Relaxed structures: I41/amd Sn(101) on P63/mmc Ti(0001)

3 cells of Sn(101) on 8 of Ti(0001), with [010] along [11-20]; the film is strained by +1.8% and +0.4% in the plane and −0.9% along its normal. The learned potential PET-MAD placed the film on the substrate, for up to three pairs of terminations. DFT then relaxed up to 6 Å on each side of the interface, with the rest of the substrate held and the rest of the film rigid, and the same atoms of each slab alone.

The interface (Sn30Ti40), relaxed in r2SCAN+rVV10:
70
Lattice="-5.86 0 0 2.93 -10.1498 0 0 0 35.84" pbc="T T F"
Ti -1.474 -9.303 6.638
Ti 1.456 -9.303 6.638
Ti -2.939 -6.765 6.638
Ti -0.009 -6.765 6.638
Ti -4.404 -4.228 6.638
Ti -1.474 -4.228 6.638
Ti -2.939 -1.69 6.638
Ti -0.009 -1.69 6.638
Ti -2.93 -8.459 8.809
Ti 0 -8.459 8.809
Ti -1.465 -5.922 8.809
Ti 1.465 -5.922 8.809
Ti -2.93 -3.384 8.809
Ti 0 -3.384 8.809
Ti -4.395 -0.847 8.809
Ti -1.465 -0.847 8.809
Ti -1.465 -9.304 11.169
Ti 1.465 -9.304 11.169
Ti -2.93 -6.766 11.169
Ti 0 -6.766 11.169
Ti -4.395 -4.229 11.169
Ti -1.465 -4.229 11.169
Ti -2.93 -1.692 11.169
Ti 0 -1.692 11.169
Ti -2.986 -8.425 13.439
Ti -0.03 -8.425 13.43
Ti -1.464 -5.95 13.426
Ti 0.04 -3.385 13.5
Ti -4.363 -0.851 13.495
Ti -1.441 -0.86 13.535
Ti 1.461 -5.856 13.56
Ti -2.981 -3.362 13.552
Ti -1.564 -9.286 15.614
Ti -1.44 -4.268 15.611
Ti 1.384 -9.216 15.655
Ti -0.024 -6.767 15.735
Ti -2.867 -6.73 15.713
Ti 0.063 -1.702 15.752
Ti -2.898 -1.626 15.824
Ti -4.393 -4.21 15.891
Sn -0.226 -9.003 18.012
Sn -1.334 -2.793 18.03
Sn 2.687 -9.83 18.094
Sn -1.371 -5.793 18.15
Sn 1.591 -6.417 18.153
Sn -4.232 -2.295 18.3
Sn -4.184 -4.35 20.512
Sn -1.148 -7.971 20.655
Sn -1.11 -1.089 20.651
Sn -1.246 -4.186 20.995
Sn -4.039 -0.807 21.119
Sn 1.774 -7.396 21.166
Sn 1.814 -9.637 23.277
Sn -1.116 -6.254 23.277
Sn -4.046 -2.87 23.277
Sn -1.115 -9.225 23.973
Sn -4.045 -5.842 23.973
Sn -1.115 -2.458 23.973
Sn 1.809 -8.042 26.165
Sn -1.121 -4.659 26.165
Sn -4.051 -1.276 26.165
Sn -1.121 -7.675 26.687
Sn -4.051 -4.291 26.687
Sn -1.121 -0.908 26.687
Sn -1.121 -9.864 28.829
Sn 1.809 -6.481 28.829
Sn -1.121 -3.097 28.829
Sn 1.808 -9.402 29.252
Sn -1.122 -6.018 29.252
Sn -4.052 -2.635 29.252

The strained slab of I41/amd Sn(101) alone (Sn30), relaxed in r2SCAN+rVV10:
30
Lattice="-5.86 0 0 2.93 -10.1498 0 0 0 25.6" pbc="T T F"
Sn -1.235 -9.434 7.215
Sn 1.695 -6.05 7.215
Sn -1.235 -2.668 7.216
Sn 1.692 -8.972 7.567
Sn -1.238 -5.59 7.567
Sn -4.168 -2.207 7.566
Sn -1.238 -7.672 9.732
Sn -4.167 -4.289 9.732
Sn -1.238 -0.905 9.731
Sn 1.697 -7.347 10.261
Sn -1.233 -3.963 10.261
Sn -4.163 -0.58 10.261
Sn 1.743 -9.549 12.452
Sn -1.187 -6.166 12.452
Sn -4.117 -2.783 12.452
Sn -1.186 -9.137 13.148
Sn -4.116 -5.754 13.148
Sn -1.186 -2.371 13.148
Sn 1.738 -7.955 15.34
Sn -1.192 -4.572 15.34
Sn -4.122 -1.188 15.34
Sn -1.192 -7.587 15.862
Sn -4.122 -4.204 15.862
Sn -1.192 -0.821 15.862
Sn -1.192 -9.776 18.004
Sn 1.738 -6.393 18.004
Sn -1.192 -3.01 18.004
Sn 1.737 -9.314 18.427
Sn -1.193 -5.931 18.427
Sn -4.123 -2.548 18.427
